Relaxed point defects in TiSn7O16 (Immm)

Each is one defect in a periodic cell, named by the atoms that it adds and removes. Nearby atoms may have rearranged, and its site needn't be the most stable one. Unless it was free, the lattice is the bulk crystal's, which may come from another functional.

One interstitial Au atom (AuO128Sn56Ti8, charge +2, atomic moments summing to 0.9 μB), relaxed in r2SCAN:
193
Lattice="0 -13.4156 0 0 -6.7078 -12.6915 13.4008 -6.7078 0" pbc="T T T"
Au 8.307 -18.563 -12.681
O 7.97 -16.568 -12.689
O 13.371 -25.548 -11.186
O 6.629 -21.395 -11.159
O 13.388 -21.39 -11.175
O 6.527 -18.811 -11.167
O 6.666 -14.656 -11.166
O 0.016 -12.13 -11.181
O 6.699 -12.13 -11.189
O 0.003 -7.979 -11.171
Sn 13.37 -23.471 -11.11
O 10.109 -22.216 -11.068
Sn 10.195 -20.204 -11.079
Sn 3.242 -20.113 -11.078
O 3.337 -18.069 -11.094
O 10.158 -18.067 -11.127
Sn 6.557 -16.678 -11.057
O 3.362 -15.461 -11.087
O 10.041 -15.445 -11.062
Sn 3.372 -13.405 -11.117
Sn 10.027 -13.392 -11.114
O 3.375 -11.354 -11.096
O 10.02 -11.367 -11.097
Sn 0.056 -10.054 -11.093
Sn 6.703 -10.088 -11.105
O 3.329 -8.741 -11.083
O 8.759 -20.092 -9.576
O 7.974 -16.795 -9.556
O 12.087 -23.49 -9.505
O 4.622 -20.113 -9.524
Sn 6.684 -20.079 -9.53
O 11.387 -20.118 -9.467
O 1.277 -16.766 -9.523
Sn 3.306 -16.76 -9.47
Sn 10.04 -16.779 -9.472
O 12.097 -16.766 -9.529
O 5.349 -16.74 -9.455
Sn 0.035 -13.407 -9.539
O 2.067 -13.403 -9.527
O 4.656 -13.4 -9.51
Sn 6.694 -13.383 -9.532
O 8.732 -13.406 -9.515
O 11.325 -13.403 -9.519
Sn 13.361 -13.402 -9.541
O 1.316 -10.06 -9.495
Sn 3.36 -10.055 -9.479
O 5.403 -10.053 -9.521
Sn 10.049 -10.091 -9.467
O 8.002 -10.042 -9.523
O 2.002 -6.689 -9.478
O 6.708 -7.988 -7.958
Sn 13.393 -23.472 -7.907
O 10.033 -22.195 -7.861
Sn 10.024 -20.122 -7.916
O 6.704 -18.796 -7.933
O 10.027 -18.051 -7.856
Sn 6.707 -16.751 -7.895
Sn 13.389 -16.762 -7.911
O 10.027 -15.493 -7.864
O 0.01 -14.718 -7.943
O 6.708 -14.708 -7.948
O 13.371 -14.715 -7.944
Sn 3.347 -13.404 -7.916
Sn 10.039 -13.421 -7.915
O 0.002 -12.102 -7.941
O 6.7 -12.087 -7.937
O 13.372 -12.103 -7.934
O 3.355 -11.332 -7.852
Sn 6.696 -10.039 -7.913
O 3.348 -8.771 -7.856
Sn 3.341 -6.698 -7.909
O 3.334 -18.04 -7.846
O 3.327 -15.477 -7.848
O 10.034 -11.348 -7.839
O 11.345 -20.129 -6.352
Sn 6.69 -13.406 -6.351
O 5.349 -10.036 -6.351
O 8.049 -10.041 -6.353
Sn 6.69 -20.114 -6.342
O 8.722 -20.125 -6.345
Sn 13.388 -20.121 -6.347
O 1.34 -16.761 -6.341
Ti 3.342 -16.756 -6.342
Ti 10.05 -16.759 -6.341
O 12.034 -16.759 -6.347
O 5.349 -16.744 -6.341
O 8.05 -16.75 -6.338
O 2.028 -13.406 -6.349
O 4.661 -13.408 -6.346
O 8.722 -13.417 -6.345
O 11.346 -13.422 -6.34
Sn 13.388 -13.413 -6.344
O 1.34 -10.052 -6.349
Ti 10.05 -10.051 -6.35
O 12.033 -10.051 -6.344
Ti 3.342 -10.048 -6.349
O 2.028 -6.698 -6.342
O 4.661 -6.7 -6.345
O 10.035 -18.056 -4.852
Sn 10.039 -20.129 -4.776
O 6.699 -18.796 -4.754
O 13.371 -18.811 -4.757
Sn 13.393 -16.764 -4.783
Sn 6.696 -16.748 -4.778
O 3.349 -15.479 -4.836
O 10.033 -15.487 -4.83
Sn 3.341 -13.406 -4.783
Sn 10.025 -13.415 -4.776
O 6.703 -12.089 -4.76
O 3.335 -11.332 -4.845
O 10.027 -11.343 -4.835
Sn 13.388 -10.054 -4.78
Sn 6.705 -10.043 -4.796
O 3.328 -8.769 -4.843
O 10.027 -8.785 -4.827
Sn 3.347 -6.697 -4.775
O 3.355 -4.624 -4.839
O 13.37 -21.424 -4.747
O 6.706 -14.696 -4.734
O 0.009 -8.01 -4.748
O 6.707 -8.001 -4.744
O 0.001 -5.394 -4.75
O 11.325 -20.112 -3.172
Sn 13.361 -20.11 -3.15
Sn 3.359 -16.763 -3.213
O 5.403 -16.762 -3.17
O 8.002 -16.752 -3.169
Sn 10.048 -16.799 -3.224
O 12.087 -16.783 -3.186
O 2.001 -13.396 -3.213
O 4.621 -13.403 -3.167
Sn 6.683 -13.371 -3.163
O 11.385 -13.409 -3.222
O 1.278 -10.058 -3.168
Sn 3.307 -10.052 -3.221
Sn 10.039 -10.072 -3.219
O 12.096 -10.06 -3.16
O 5.35 -10.034 -3.234
Sn 0.034 -6.699 -3.152
O 2.066 -6.695 -3.165
O 4.656 -6.692 -3.181
Sn 6.693 -6.678 -3.159
O 8.732 -6.698 -3.176
O 1.315 -3.353 -3.196
O 8.758 -13.384 -3.117
O 7.974 -10.087 -3.136
O 10.019 -18.075 -1.594
Sn 6.703 -16.798 -1.587
Sn 13.371 -16.763 -1.581
O 10.107 -15.508 -1.623
O 3.328 -15.449 -1.609
Sn 10.191 -13.495 -1.612
Sn 3.241 -13.405 -1.614
O 3.336 -11.361 -1.597
O 10.15 -11.36 -1.562
Sn 6.561 -9.974 -1.633
O 3.36 -8.752 -1.604
O 10.04 -8.738 -1.629
Sn 3.371 -6.697 -1.574
Sn 10.026 -6.684 -1.577
O 3.375 -4.646 -1.594
Sn 0.057 -3.346 -1.597
O 13.371 -18.841 -1.505
O 6.629 -14.69 -1.536
O 13.39 -14.683 -1.515
O 6.53 -12.107 -1.524
O 6.667 -7.95 -1.525
O 0.016 -5.422 -1.509
O 6.7 -5.423 -1.503
O 0.003 -1.271 -1.52
Sn 10.042 -16.778 0
O 12.071 -16.773 0
O 8.004 -16.728 0
O 8.8 -13.781 0.001
Ti 6.376 -13.659 -0.004
O 4.572 -13.48 -0.001
O 1.96 -13.397 0.001
O 11.444 -13.419 -0.001
O 1.276 -10.038 0.001
Sn 3.296 -10.05 0
O 5.349 -10.029 0
O 12.186 -10.012 0
Sn 10.229 -9.892 0
Ti 0.065 -6.697 0
O 2.022 -6.714 0.001
O 4.708 -6.698 0
Ti 6.69 -6.689 0
O 8.684 -6.727 0
O 11.366 -6.749 0
Ti 13.368 -6.71 0.001
O 1.339 -3.35 0.001
Sn 3.363 -3.336 0
O 5.405 -3.272 0

One interstitial Ni atom (NiO64Sn28Ti4, charge +4), loosely relaxed in r2SCAN:
97
Lattice="-6.7004 6.7078 0 6.7004 6.7078 0 0 0 -12.6915" pbc="T T T"
O 0.276 1.332 -11.403
O -3.669 8.696 -11.374
O -0.01 5.47 -11.171
O 0.068 7.977 -11.199
Sn -0.094 3.465 -11.07
O -3.286 4.612 -11.087
Sn -3.228 6.608 -11.088
Sn 3.324 6.747 -11.08
O 3.31 8.761 -11.103
Sn 0.044 10.015 -11.088
O -0.044 12.136 -11.137
O 3.381 4.68 -11.033
O -4.605 6.704 -9.561
O 4.714 6.805 -9.564
O -1.353 9.96 -9.579
O -1.32 3.262 -9.505
O 1.279 3.356 -9.55
Sn -6.636 6.715 -9.514
Sn 0.039 6.735 -9.516
O 2.076 6.698 -9.493
O -2.008 6.823 -9.517
Sn 3.331 10.037 -9.455
O 1.289 10.089 -9.506
Sn 3.305 3.368 -9.441
O -0.019 5.398 -7.962
O -0.019 12.1 -7.963
O 0.071 1.305 -7.947
Sn -0.006 3.353 -7.898
O -3.319 4.647 -7.876
O 3.386 4.655 -7.863
Sn -3.328 6.718 -7.91
Sn 3.397 6.729 -7.91
O 0.041 8.021 -7.931
O -3.384 8.788 -7.866
Sn -0.032 10.055 -7.91
O 3.334 8.788 -7.838
O -1.35 3.339 -6.347
Ti -3.379 3.384 -6.347
O 1.361 3.394 -6.348
Ti 3.338 3.389 -6.348
Sn -6.669 6.688 -6.348
O -4.644 6.678 -6.347
O -2.014 6.738 -6.348
Sn 0.032 6.695 -6.347
O 2.07 6.676 -6.348
O 4.705 6.725 -6.348
O -1.369 10.06 -6.347
O 1.339 10.108 -6.348
O 3.334 8.788 -4.857
Sn -0.005 3.353 -4.797
O -3.319 4.647 -4.819
O 3.385 4.655 -4.834
Sn -3.327 6.718 -4.785
Sn 3.398 6.729 -4.785
O 0.041 8.022 -4.763
O -3.385 8.789 -4.829
Sn -0.031 10.056 -4.785
O 0.068 1.305 -4.748
O -0.019 5.398 -4.733
O -0.019 12.101 -4.731
Sn 3.306 3.37 -3.255
O -1.32 3.262 -3.191
Sn -6.636 6.717 -3.18
Sn 0.04 6.735 -3.178
O 2.076 6.697 -3.203
O -2.008 6.823 -3.178
Sn 3.332 10.037 -3.24
O 1.289 10.089 -3.189
O 1.281 3.357 -3.145
O -4.604 6.704 -3.134
O 4.715 6.804 -3.131
O -1.352 9.961 -3.117
O 3.382 4.68 -1.663
Sn -0.092 3.465 -1.625
O -3.286 4.612 -1.608
Sn -3.227 6.608 -1.607
Sn 3.324 6.747 -1.615
O 3.311 8.761 -1.592
Sn 0.044 10.015 -1.607
O -0.044 12.137 -1.557
O -0.01 5.47 -1.524
O 0.067 7.978 -1.496
O 0.275 1.332 -1.293
O -3.672 8.694 -1.316
O -1.308 3.331 -0.002
O 1.319 3.436 -0.001
Sn 3.499 3.607 -0.002
O -4.674 6.575 -0.001
O 2.039 6.637 -0.002
O -1.969 6.722 -0.001
Ti 0.057 6.741 -0.001
O 4.676 6.662 -0.001
Ni -5.051 8.347 -0.001
Sn 3.339 10.039 -0.002
O -1.246 10.083 -0.002
O 1.309 10.157 -0.002
Ti -0.195 13.13 -0.001

One interstitial Ni atom (NiO64Sn28Ti4), loosely relaxed in r2SCAN:
97
Lattice="-6.7004 6.7078 0 6.7004 6.7078 0 0 0 -12.6915" pbc="T T T"
O -1.972 6.704 -12.687
Ti 6.66 6.685 -12.681
O -1.284 10.051 -12.688
Ni 1.381 1.505 -11.631
O -0.008 5.47 -11.166
O 0.017 7.991 -11.177
O 0.019 12.101 -11.157
O -0.373 1.233 -11.118
Sn -0.029 3.45 -11.079
O -3.317 4.606 -11.075
O 3.357 4.648 -11.087
Sn -3.256 6.615 -11.098
Sn 3.372 6.7 -11.115
O -3.436 8.743 -11.142
O 3.353 8.739 -11.086
Sn 0.027 10.052 -11.109
O -1.307 3.391 -9.481
O 1.313 3.444 -9.453
Sn 3.348 3.357 -9.476
O 4.642 6.637 -9.489
O -4.626 6.651 -9.501
O -2.018 6.728 -9.496
Sn 0.029 6.725 -9.53
O 2.062 6.706 -9.514
O -1.307 10.022 -9.526
O 1.308 10.044 -9.499
Sn 3.352 10.021 -9.46
Sn -0.004 13.363 -9.524
O 0.014 1.292 -7.945
Sn 0.003 3.352 -7.889
O -0.001 5.41 -7.93
Sn -3.344 6.696 -7.903
Sn 3.355 6.689 -7.907
O 0.015 8.011 -7.925
O -3.35 8.772 -7.863
Sn -0.008 10.047 -7.906
O 0 12.088 -7.918
O -3.339 4.615 -7.842
O 3.371 4.621 -7.836
O 3.361 8.758 -7.839
O -1.343 3.345 -6.332
O 1.36 3.345 -6.334
Sn -6.694 6.707 -6.333
O -4.659 6.697 -6.335
O -2.033 6.702 -6.336
Sn 0.006 6.697 -6.335
O 2.045 6.695 -6.336
O 4.672 6.7 -6.338
O -1.345 10.045 -6.338
Ti -3.347 10.056 -6.343
O 1.356 10.053 -6.344
Ti 3.347 10.06 -6.335
Sn 0.008 3.346 -4.772
O -3.344 4.627 -4.833
O 3.361 4.624 -4.841
Sn -3.347 6.698 -4.764
Sn 3.361 6.701 -4.767
O -3.342 8.766 -4.842
O 3.356 8.777 -4.833
Sn 0.009 10.055 -4.774
O 0.011 1.3 -4.742
O 0.007 5.395 -4.742
O 0.01 8.006 -4.748
O 0.011 12.103 -4.743
Sn -3.339 3.348 -3.205
O 1.315 3.348 -3.184
O -1.296 3.359 -3.177
O -4.636 6.709 -3.168
O -2.031 6.708 -3.176
O 2.052 6.714 -3.176
O 4.659 6.718 -3.184
Sn -3.34 10.039 -3.223
O -1.292 10.034 -3.178
O 1.32 10.046 -3.18
Sn -6.69 6.702 -3.136
Sn 0.012 6.705 -3.145
O 3.382 4.671 -1.656
Sn 0.007 3.349 -1.591
O -3.337 4.649 -1.596
Sn -3.317 6.704 -1.577
Sn 3.356 6.709 -1.585
O 3.369 8.749 -1.6
O -3.334 8.76 -1.591
Sn 0.022 10.071 -1.586
O -0.011 1.276 -1.524
O 0.006 5.439 -1.514
O 0.014 7.994 -1.51
O -0.006 12.116 -1.54
O 1.355 3.44 -0.066
O -1.295 3.386 -0.002
Sn 3.405 3.43 -0.044
O -4.648 6.644 -0.007
O 4.66 6.636 -0.018
Ti 0.038 6.731 -0.021
O 2.007 6.699 0.001
Sn 3.367 10.038 -0.003
O 1.332 10.053 -0.002

One interstitial Ni atom (NiO64Sn28Ti4, charge +1, atomic moments summing to 1 μB), loosely relaxed in r2SCAN:
97
Lattice="-6.7004 6.7078 0 6.7004 6.7078 0 0 0 -12.6915" pbc="T T T"
O -1.319 3.344 -12.684
O 1.291 3.443 -12.674
Sn 3.433 3.468 -12.671
O -4.638 6.46 -12.683
Ti 0.03 6.727 -12.689
O 2.008 6.68 -12.688
O 4.665 6.697 -12.69
O 1.312 10.101 -12.686
Sn 3.341 10.058 -12.686
Ni 1.51 1.541 -12.617
O 0.065 1.321 -11.181
O -0.022 5.462 -11.162
O 0.031 7.993 -11.18
O -0.045 12.133 -11.153
Sn -0.073 3.425 -11.068
O -3.278 4.629 -11.069
O 3.373 4.681 -11.056
Sn -3.264 6.662 -11.092
Sn 3.34 6.729 -11.098
O -3.349 8.76 -11.119
O 3.329 8.759 -11.09
Sn 0.018 10.055 -11.09
Sn 0.023 0.029 -9.545
O -1.319 3.333 -9.476
O 1.294 3.381 -9.522
O -4.623 6.696 -9.536
O -2.018 6.736 -9.49
Sn 0.021 6.733 -9.524
O 2.056 6.706 -9.504
O 4.668 6.756 -9.521
Sn -3.357 10.045 -9.467
O -1.306 10.031 -9.516
Sn 3.34 10.047 -9.461
O 1.304 10.078 -9.506
O -0.007 12.121 -7.957
O 0.037 1.315 -7.936
Sn 0.011 3.363 -7.898
O -3.347 4.635 -7.85
O 3.368 4.631 -7.855
O -0.003 5.411 -7.941
Sn -3.347 6.707 -7.91
Sn 3.369 6.707 -7.915
O 0.024 8.028 -7.927
Sn -0.007 10.076 -7.905
O -3.369 8.778 -7.842
O 3.332 8.778 -7.838
Sn -6.693 6.702 -6.351
Ti -3.359 3.363 -6.341
O -1.35 3.353 -6.345
O 1.359 3.383 -6.339
Ti 3.348 3.368 -6.333
O -4.66 6.686 -6.342
O -2.034 6.72 -6.338
Sn 0.007 6.711 -6.341
O 2.048 6.678 -6.345
O 4.673 6.707 -6.343
O -1.358 10.064 -6.34
O 1.341 10.09 -6.337
O 0.031 1.315 -4.769
Sn 0.001 3.363 -4.787
O -3.343 4.632 -4.831
O 3.362 4.619 -4.812
Sn -3.353 6.703 -4.77
Sn 3.357 6.696 -4.774
O -3.373 8.775 -4.826
O 3.332 8.771 -4.849
Sn -0.02 10.068 -4.773
O -0.008 5.409 -4.743
O 0.023 8.022 -4.749
O -0.016 12.115 -4.74
Sn 0.008 0.029 -3.164
O -1.324 3.346 -3.209
O 1.284 3.378 -3.16
O -4.631 6.687 -3.153
Sn 0.014 6.719 -3.153
O 2.047 6.698 -3.177
O 4.649 6.73 -3.177
O -2.027 6.755 -3.179
Sn -3.375 10.029 -3.19
Sn 3.337 10.036 -3.225
O 1.297 10.075 -3.179
O -1.323 10.001 -3.149
O -0.008 1.301 -1.552
Sn -0.073 3.394 -1.609
O -3.287 4.619 -1.615
O 3.373 4.666 -1.61
Sn -3.282 6.645 -1.586
Sn 3.338 6.72 -1.589
O 3.326 8.754 -1.593
Sn 0.021 10.047 -1.59
O -0.024 5.445 -1.513
O 0.031 7.987 -1.501
O -3.487 8.733 -1.5
O -0.046 12.122 -1.549
O -1.971 6.723 0.001
O -1.271 10.07 0.001
Ti -0.12 13.26 -0.022

One interstitial Ni atom (NiO64Sn28Ti4, charge +3, atomic moments summing to 1 μB), loosely relaxed in r2SCAN:
97
Lattice="-6.7004 6.7078 0 6.7004 6.7078 0 0 0 -12.6915" pbc="T T T"
O -1.32 3.338 -12.686
O 1.306 3.42 -12.686
Sn 3.493 3.568 -12.687
O -4.676 6.581 -12.686
O -1.975 6.713 -12.686
Ti 0.042 6.722 -12.686
O 2.022 6.653 -12.686
O 4.654 6.653 -12.686
Ni -5.066 8.341 -12.685
Sn 3.334 10.048 -12.686
O -1.246 10.08 -12.686
O 1.307 10.13 -12.685
Ti -0.206 13.157 -12.686
O 0.178 1.308 -11.324
O -3.578 8.726 -11.287
O -0.018 5.452 -11.165
O 0.047 7.972 -11.189
Sn -0.1 3.43 -11.061
O -3.3 4.623 -11.078
Sn -3.239 6.633 -11.08
Sn 3.315 6.739 -11.074
O 3.318 8.76 -11.096
Sn 0.034 10.017 -11.081
O -0.048 12.127 -11.142
O 3.371 4.681 -11.04
O -4.616 6.704 -9.55
O -1.345 9.973 -9.559
O -1.332 3.287 -9.487
Sn 3.306 3.327 -9.468
O 1.271 3.356 -9.537
Sn -6.656 6.745 -9.533
Sn 0.027 6.728 -9.513
O 2.06 6.7 -9.489
O -2.014 6.791 -9.5
O 4.691 6.787 -9.546
O 1.289 10.079 -9.501
Sn 3.326 10.037 -9.45
O -0.02 12.113 -7.969
O 0.05 1.309 -7.935
Sn -0.008 3.356 -7.892
O -3.338 4.64 -7.863
O 3.37 4.632 -7.872
O -0.018 5.401 -7.948
Sn -3.342 6.71 -7.905
Sn 3.384 6.709 -7.908
O 0.028 8.024 -7.926
O -3.386 8.779 -7.856
Sn -0.035 10.067 -7.906
O 3.327 8.776 -7.833
O -1.358 3.343 -6.34
O 1.354 3.389 -6.34
Ti 3.336 3.386 -6.34
O -4.656 6.678 -6.34
O -2.026 6.726 -6.34
Sn 0.021 6.703 -6.34
O 2.062 6.668 -6.34
O 4.69 6.706 -6.34
O -1.374 10.07 -6.34
O 1.329 10.105 -6.34
Ti 3.32 10.077 -6.34
Sn 0.019 13.394 -6.341
Sn -0.007 3.355 -4.789
O -3.338 4.64 -4.818
O 3.37 4.631 -4.809
Sn -3.342 6.71 -4.776
Sn 3.385 6.709 -4.773
O 0.027 8.025 -4.754
O -3.384 8.779 -4.824
O 3.327 8.777 -4.848
Sn -0.035 10.067 -4.775
O 0.05 1.308 -4.746
O -0.018 5.401 -4.732
O -0.02 12.113 -4.712
O -1.332 3.286 -3.193
Sn 3.307 3.326 -3.212
Sn 0.027 6.728 -3.168
O 2.06 6.701 -3.192
O -2.014 6.789 -3.18
Sn 3.326 10.038 -3.231
O 1.289 10.079 -3.179
O 1.271 3.355 -3.143
Sn -6.656 6.744 -3.148
O -4.616 6.704 -3.13
O 4.691 6.788 -3.134
O -1.343 9.975 -3.121
Sn -0.099 3.43 -1.619
O -3.301 4.624 -1.602
O 3.37 4.682 -1.641
Sn -3.24 6.634 -1.601
Sn 3.314 6.739 -1.607
O 3.317 8.76 -1.584
Sn 0.034 10.017 -1.599
O -0.016 5.452 -1.516
O 0.046 7.972 -1.492
O -0.048 12.128 -1.539
O 0.182 1.309 -1.352
O -3.573 8.728 -1.398

One interstitial F atom (FO64Sn28Ti4, charge -1), loosely relaxed in r2SCAN:
97
Lattice="-6.7004 6.7078 0 6.7004 6.7078 0 0 0 -12.6915" pbc="T T T"
O -1.331 3.36 -12.681
O -1.985 6.71 -12.679
Ti 0.019 6.721 -12.661
O 4.725 6.68 -12.65
O 1.283 10.015 -12.683
O -1.339 10.123 -12.655
O 0.387 12.184 -11.366
O -0.001 1.283 -11.175
O 0.003 5.433 -11.169
O 0.045 7.982 -11.203
Sn 0.01 3.356 -11.106
O -3.358 4.673 -11.097
O 3.162 4.662 -11.111
Sn -3.379 6.717 -11.129
Sn 3.35 6.722 -11.1
O -3.374 8.765 -11.114
O 3.281 8.782 -11.106
Sn -0.053 10.103 -11.07
F -1.353 11.637 -10.037
Sn -0.055 13.345 -9.587
O 1.32 3.339 -9.508
O -1.313 3.365 -9.52
O -4.677 6.709 -9.516
O -2.067 6.677 -9.518
Sn -0.022 6.737 -9.535
O 2.033 6.693 -9.508
O 4.608 7.09 -9.484
Sn -3.294 10.061 -9.501
O 1.271 10.121 -9.505
Sn 3.337 10.062 -9.491
O -1.302 9.457 -9.439
O 0.036 1.275 -7.952
Sn 0.004 3.323 -7.928
O -3.352 4.639 -7.854
O 3.424 4.646 -7.885
O -0.019 5.38 -7.945
Sn -3.375 6.71 -7.929
Sn 3.336 6.739 -7.915
O 0.137 7.965 -7.88
Sn -0.024 10.012 -7.901
O -0.012 12.082 -7.919
O -3.413 8.787 -7.821
O 3.275 8.818 -7.825
O -1.349 3.337 -6.351
Ti 3.34 3.346 -6.36
O -2.032 6.725 -6.359
Sn 0.005 13.407 -6.353
O 1.35 3.383 -6.343
O -4.657 6.689 -6.334
Sn 0.014 6.663 -6.331
O 2.057 6.656 -6.321
O 4.666 6.741 -6.345
O -1.356 10.027 -6.328
O 1.339 10.083 -6.327
Ti 3.331 10.076 -6.346
O 0.02 1.302 -4.756
Sn -0.006 3.346 -4.78
O -3.342 4.644 -4.829
O 3.369 4.642 -4.836
Sn -3.333 6.717 -4.776
Sn 3.371 6.713 -4.758
O -3.358 8.794 -4.84
O 3.339 8.79 -4.832
Sn -0.002 10.055 -4.763
O -0.001 5.394 -4.725
O 0.024 8.001 -4.742
O -0.004 12.109 -4.745
O -1.317 3.359 -3.186
O 1.296 3.364 -3.177
Sn 3.346 3.378 -3.213
O -4.622 6.72 -3.181
O -2.019 6.718 -3.189
O 2.074 6.717 -3.157
O 4.673 6.715 -3.166
O -1.303 10.07 -3.166
O 1.297 10.06 -3.16
Sn 3.338 10.07 -3.203
Sn -6.672 6.712 -3.146
Sn 0.031 6.717 -3.123
O -0.003 1.299 -1.554
Sn -0.031 3.362 -1.582
O -3.358 4.675 -1.6
O 3.344 4.674 -1.602
Sn -3.297 6.732 -1.585
O -3.307 8.785 -1.62
O 3.366 8.767 -1.596
Sn -0.013 10.076 -1.554
O 0.004 5.431 -1.512
Sn 3.389 6.719 -1.548
O -0.019 7.998 -1.503
O 0.024 12.145 -1.527
O -4.639 6.834 -0.066
O 1.283 3.331 -0.023
Sn 3.312 3.364 -0.009
Ti -6.632 6.732 -0.004
O 2.017 6.724 -0.007
Sn 3.319 10.078 0.001

One interstitial F atom (FO64Sn28Ti4, atomic moments summing to 0.9 μB), loosely relaxed in r2SCAN:
97
Lattice="-6.7004 6.7078 0 6.7004 6.7078 0 0 0 -12.6915" pbc="T T T"
O 1.32 3.294 -12.665
O -4.728 6.733 -12.662
O -2.017 6.708 -12.687
Ti -0.011 6.698 -12.68
O 1.999 6.713 -12.684
Sn -3.325 10.052 -12.685
O -0.598 1.242 -11.471
O -0.019 5.459 -11.19
O 0.011 7.989 -11.177
O 0.038 12.156 -11.187
Sn 0.014 3.394 -11.102
O -3.295 4.648 -11.104
O 3.38 4.664 -11.111
Sn -3.342 6.703 -11.087
Sn 3.364 6.708 -11.123
O -3.218 8.761 -11.077
O 3.353 8.755 -11.097
Sn 0.011 10.053 -11.109
F 1.116 1.603 -10.436
O -1.271 3.305 -9.519
Sn -3.335 3.366 -9.486
Sn 3.353 3.388 -9.486
O 1.324 3.744 -9.471
O -4.601 6.403 -9.464
Sn -6.667 6.683 -9.544
O -2.019 6.723 -9.505
Sn 0.028 6.708 -9.535
O 2.072 6.716 -9.512
O 4.678 6.689 -9.515
O -1.287 10.096 -9.511
O 1.32 10.064 -9.518
O 0.059 1.317 -7.963
Sn 0.033 3.385 -7.91
O -0.069 5.435 -7.907
Sn -3.317 6.689 -7.907
Sn 3.376 6.711 -7.918
O 0.03 8.029 -7.941
O -3.399 8.778 -7.889
O 3.36 8.781 -7.862
Sn 0.017 10.073 -7.913
O -0.024 12.113 -7.923
O -3.272 4.607 -7.826
O 3.41 4.637 -7.82
Sn -6.682 6.724 -6.356
Ti -3.324 3.341 -6.344
O -1.326 3.326 -6.343
O 1.366 3.374 -6.336
O -4.647 6.688 -6.341
Sn 0.008 6.738 -6.335
O 2.05 6.7 -6.35
O 4.679 6.74 -6.34
O -2.032 6.751 -6.323
O -1.34 10.027 -6.343
Ti -3.336 10.059 -6.349
O 1.364 10.071 -6.343
O 0.02 1.316 -4.759
Sn 0.012 3.366 -4.773
O -3.327 4.63 -4.834
O 3.367 4.628 -4.84
Sn -3.351 6.706 -4.758
Sn 3.357 6.704 -4.773
O -3.356 8.78 -4.828
O 3.358 8.777 -4.826
Sn 0.013 10.064 -4.777
O -0.004 12.114 -4.761
O -0.005 5.41 -4.749
O 0.015 8.016 -4.729
Sn -0.01 0.012 -3.176
Sn -3.337 3.356 -3.204
O -1.291 3.355 -3.169
O 1.311 3.353 -3.168
O -4.657 6.702 -3.165
O -2.051 6.703 -3.16
O 2.041 6.701 -3.184
O 4.644 6.698 -3.173
Sn -3.341 10.057 -3.206
O -1.294 10.052 -3.175
O 1.316 10.056 -3.176
Sn -0.006 6.692 -3.136
Sn 0.014 3.337 -1.571
O 3.333 4.646 -1.597
O -3.373 4.664 -1.598
Sn -3.356 6.709 -1.56
Sn 3.316 6.698 -1.582
O -3.346 8.753 -1.592
O 3.367 8.752 -1.595
Sn 0.015 10.021 -1.586
O -0.003 12.104 -1.572
O -0.004 1.259 -1.538
O 0.024 5.423 -1.502
O -0.001 7.972 -1.512
Ti 0.012 13.303 -0.093
Sn -3.332 3.354 -0.003
O -1.297 3.446 -0.014
O 4.681 6.624 -0.036
O -1.285 10.087 -0.009
O 1.323 10.076 -0.002
